Relaxed structures: P63mc AlN(10-10) on P2/c MgWO4(010)

3 cells of AlN(10-10) on 2 of MgWO4(010), with [0001] along [001]; the film is strained by +0.2% and −1.4% in the plane and +0.4% along its normal. The learned potential PET-MAD placed the film on the substrate, for up to three pairs of terminations. DFT then relaxed up to 6 Å on each side of the interface, with the rest of the substrate held and the rest of the film rigid, and the same atoms of each slab alone.

The interface (42 Al, 16 Mg, 42 N, 64 O and 16 W atoms), relaxed in r2SCAN+rVV10:
180
Lattice="0.0375 4.9075 0 -9.316 0 0 0 0 53.76" pbc="T T F"
O -8.081 4.578 6.847
O -3.423 4.578 6.847
O -5.849 2.796 6.85
O -1.191 2.796 6.85
Mg -4.655 1.234 7.396
Mg 0.003 1.234 7.396
W -6.967 3.686 7.909
W -2.309 3.686 7.909
O -5.963 0.274 8.429
O -1.305 0.274 8.429
O -8.004 2.193 8.431
O -3.346 2.193 8.431
O -5.944 2.739 9.613
O -1.286 2.739 9.613
O -7.979 4.63 9.609
O -3.321 4.63 9.609
W -6.977 1.23 10.08
W -2.319 1.23 10.08
Mg -4.63 3.682 10.872
Mg 0.028 3.682 10.872
O -5.79 0.475 11.182
O -1.132 0.475 11.182
O -8.17 1.978 11.181
O -3.512 1.978 11.181
O -5.762 2.936 12.541
O -1.104 2.936 12.541
O -8.155 4.426 12.541
O -3.497 4.426 12.541
Mg -4.649 1.227 12.819
Mg 0.009 1.227 12.819
W -6.959 3.681 13.65
W -2.301 3.681 13.65
O -5.971 0.318 14.078
O -1.313 0.318 14.078
O -7.984 2.136 14.078
O -3.326 2.136 14.078
O -5.952 2.771 15.289
O -1.294 2.771 15.289
O -7.966 4.59 15.289
O -3.308 4.59 15.289
W -6.978 1.227 15.716
W -2.32 1.227 15.716
Mg -4.63 3.681 16.548
Mg 0.028 3.681 16.548
O -5.781 0.482 16.825
O -1.123 0.482 16.825
O -8.174 1.972 16.825
O -3.516 1.972 16.825
O -5.762 2.936 18.192
O -1.104 2.936 18.192
O -8.155 4.426 18.192
O -3.497 4.426 18.192
Mg -4.649 1.227 18.47
Mg 0.009 1.227 18.47
W -6.959 3.681 19.302
W -2.301 3.681 19.302
O -5.971 0.318 19.729
O -1.313 0.318 19.729
O -7.984 2.136 19.729
O -3.326 2.136 19.729
O -5.952 2.771 20.94
O -1.294 2.771 20.94
O -7.966 4.59 20.94
O -3.308 4.59 20.94
W -6.978 1.227 21.367
W -2.32 1.227 21.367
Mg -4.63 3.681 22.199
Mg 0.028 3.681 22.199
O -5.781 0.482 22.476
O -1.123 0.482 22.476
O -8.174 1.972 22.476
O -3.516 1.972 22.476
O -1.097 2.954 23.841
O -5.793 2.918 23.88
O -8.165 4.414 23.889
O -3.491 4.435 23.858
Mg -4.655 1.216 24.126
Mg 0.005 1.234 24.121
W -6.973 3.664 25
W -2.267 3.716 24.963
O -3.328 2.166 25.324
O -5.985 0.292 25.41
O -1.312 0.358 25.375
O -8.016 2.101 25.441
O -6.036 2.801 26.643
O -1.298 2.847 26.597
O -3.331 4.609 26.605
O -8 4.539 26.653
W -7.038 1.193 27.012
W -2.401 1.3 26.951
Mg -4.705 3.683 27.856
O -3.582 2.04 27.993
O -5.725 0.637 28.128
O -1.266 0.681 28.227
Mg -0.131 3.667 28.157
O -8.156 1.686 28.325
N -1.789 3.71 29.939
N -4.943 3.764 29.91
N -8.148 3.881 29.902
Al -1.819 0.632 30.036
Al -5.035 0.695 29.972
Al -8.122 0.796 30.035
N -3.429 1.278 30.749
Al -3.376 3.178 30.739
Al -6.549 3.268 30.724
N -6.546 1.372 30.809
N -0.329 1.352 30.895
Al -0.304 3.229 30.894
Al -3.436 0.736 32.594
Al -6.538 0.768 32.617
N -6.522 3.79 32.578
N -3.407 3.757 32.583
Al -0.324 0.757 32.671
N -0.301 3.788 32.677
N -8.076 1.335 33.524
N -4.979 1.322 33.499
N -1.895 1.321 33.513
Al -8.053 3.221 33.521
Al -4.966 3.218 33.488
Al -1.875 3.209 33.518
Al -8.09 0.758 35.309
Al -4.984 0.758 35.309
Al -1.879 0.758 35.309
N -8.069 3.777 35.312
N -4.963 3.777 35.312
N -1.858 3.777 35.312
N -6.535 1.323 36.209
N -3.429 1.323 36.209
N -0.324 1.323 36.209
Al -6.518 3.212 36.212
Al -3.413 3.212 36.212
Al -0.307 3.212 36.212
Al -6.537 0.758 38.006
Al -3.432 0.758 38.006
Al -0.326 0.758 38.006
N -6.516 3.777 38.009
N -3.41 3.777 38.009
N -0.305 3.777 38.009
N -8.088 1.323 38.906
N -4.982 1.323 38.906
N -1.877 1.323 38.906
Al -8.071 3.212 38.909
Al -4.965 3.212 38.909
Al -1.86 3.212 38.909
Al -8.09 0.758 40.703
Al -4.984 0.758 40.703
Al -1.879 0.758 40.703
N -8.069 3.777 40.706
N -4.963 3.777 40.706
N -1.858 3.777 40.706
N -6.535 1.323 41.603
N -3.429 1.323 41.603
N -0.324 1.323 41.603
Al -6.518 3.212 41.606
Al -3.413 3.212 41.606
Al -0.307 3.212 41.606
Al -6.537 0.769 43.407
Al -3.432 0.769 43.407
Al -0.327 0.769 43.407
N -6.518 3.784 43.403
N -3.412 3.784 43.403
N -0.307 3.784 43.403
N -8.088 1.322 44.297
N -4.983 1.322 44.297
N -1.878 1.322 44.297
Al -8.072 3.198 44.259
Al -4.967 3.198 44.259
Al -1.861 3.198 44.259
N -8.072 3.801 46.102
N -4.967 3.801 46.102
N -1.862 3.801 46.102
Al -8.09 0.78 46.171
Al -4.985 0.78 46.171
Al -1.879 0.78 46.171
Al -6.522 3.089 46.75
Al -3.416 3.089 46.75
Al -0.311 3.089 46.75
N -6.537 1.339 46.951
N -3.432 1.339 46.951
N -0.326 1.339 46.951

The strained slab of P63mc AlN(10-10) alone (42 Al and 42 N atoms), relaxed in r2SCAN+rVV10:
84
Lattice="0.0375 4.9075 0 -9.316 0 0 0 0 30.24" pbc="T T F"
N -8.079 3.798 6.617
N -4.973 3.798 6.617
N -1.868 3.798 6.617
Al -8.101 0.638 6.822
Al -4.996 0.638 6.822
Al -1.89 0.638 6.822
Al -6.527 3.239 7.398
Al -3.422 3.239 7.398
Al -0.317 3.239 7.398
N -6.547 1.352 7.477
N -3.442 1.352 7.477
N -0.336 1.352 7.477
Al -6.547 0.749 9.311
Al -3.442 0.749 9.311
Al -0.336 0.749 9.311
N -6.526 3.78 9.276
N -3.421 3.78 9.275
N -0.316 3.78 9.275
N -8.098 1.331 10.175
N -4.993 1.331 10.175
N -1.887 1.331 10.175
Al -8.081 3.224 10.162
Al -4.975 3.224 10.162
Al -1.87 3.224 10.162
Al -8.099 0.759 11.971
Al -4.994 0.759 11.971
Al -1.889 0.759 11.971
N -8.078 3.779 11.974
N -4.973 3.779 11.974
N -1.867 3.779 11.974
N -6.544 1.325 12.872
N -3.439 1.325 12.872
N -0.334 1.325 12.872
Al -6.528 3.213 12.875
Al -3.422 3.213 12.875
Al -0.317 3.213 12.875
Al -6.547 0.759 14.668
Al -3.441 0.759 14.668
Al -0.336 0.759 14.668
N -6.525 3.779 14.671
N -3.42 3.779 14.671
N -0.315 3.779 14.671
N -8.097 1.325 15.569
N -4.992 1.325 15.569
N -1.886 1.325 15.569
Al -8.08 3.213 15.572
Al -4.975 3.213 15.572
Al -1.87 3.213 15.572
Al -8.099 0.759 17.365
Al -4.994 0.759 17.365
Al -1.889 0.759 17.365
N -8.078 3.779 17.368
N -4.973 3.779 17.368
N -1.867 3.779 17.368
N -6.544 1.325 18.266
N -3.439 1.325 18.266
N -0.334 1.325 18.266
Al -6.528 3.213 18.269
Al -3.422 3.213 18.269
Al -0.317 3.213 18.269
Al -6.547 0.771 20.069
Al -3.442 0.771 20.069
Al -0.336 0.771 20.069
N -6.527 3.785 20.065
N -3.422 3.785 20.065
N -0.316 3.785 20.065
Al -8.082 3.2 20.921
Al -4.976 3.2 20.921
Al -1.871 3.2 20.921
N -8.098 1.323 20.959
N -4.993 1.323 20.959
N -1.887 1.323 20.959
Al -8.1 0.782 22.833
Al -4.994 0.782 22.833
Al -1.889 0.782 22.833
N -8.082 3.803 22.765
N -4.976 3.803 22.765
N -1.871 3.803 22.765
Al -6.531 3.09 23.413
Al -3.426 3.09 23.413
Al -0.321 3.09 23.413
N -6.546 1.341 23.614
N -3.441 1.341 23.614
N -0.336 1.341 23.614
